Relaxed crystal structures

GdGa2 (P6/mmm), relaxed in PBE:
{"group": "P6/mmm", "cell": {"a": 4.241, "c": 4.172}, "sites": [["Gd", "1a", 0, 0, 0], ["Ga", "2d", "1/3", "2/3", 0.5]]}

OsGa2 (Fddd), relaxed in PBE:
{"group": "Fddd", "origin": 1, "cell": {"a": 8.338, "b": 4.774, "c": 8.777}, "sites": [["Os", "8a", 0, 0, 0], ["Ga", "16e", 0.3324, 0, 0]]}

CsGa7 (R-3m), relaxed in PBE:
{"group": "R-3m", "cell": {"a": 6.756, "c": 29.404}, "sites": [["Cs", "6c", 0, 0, 0.1946], ["Ga", "6c", 0, 0, 0.4552], ["Ga", "18h", 0.1399, 0.2798, 0.0758], ["Ga", "18h", 0.2004, 0.4008, -0.0187]]}

CsGa3 (I-4m2), relaxed in PBE:
{"group": "I-4m2", "cell": {"a": 6.5, "c": 15.473}, "sites": [["Cs", "2a", 0, 0, 0], ["Cs", "4f", 0, 0.5, 0.3724], ["Ga", "2b", 0, 0, 0.5], ["Ga", "8i", 0.2091, 0, 0.2248], ["Ga", "8i", 0.3066, 0, 0.3892]]}

KGa3 (I-4m2), relaxed in PBE:
{"group": "I-4m2", "cell": {"a": 6.347, "c": 14.961}, "sites": [["K", "2a", 0, 0, 0], ["K", "4f", 0, 0.5, 0.3736], ["Ga", "2b", 0, 0, 0.5], ["Ga", "8i", 0.2054, 0, 0.222], ["Ga", "8i", 0.3052, 0, 0.3921]]}

OsInGa2 (P42/mnm), relaxed in PBE:
{"group": "P4_2/mnm", "cell": {"a": 6.923, "c": 6.584}, "sites": [["Os", "4f", 0.3459, 0.3459, 0], ["In", "4c", 0, 0.5, 0], ["Ga", "8j", 0.1518, 0.1518, 0.2622]]}
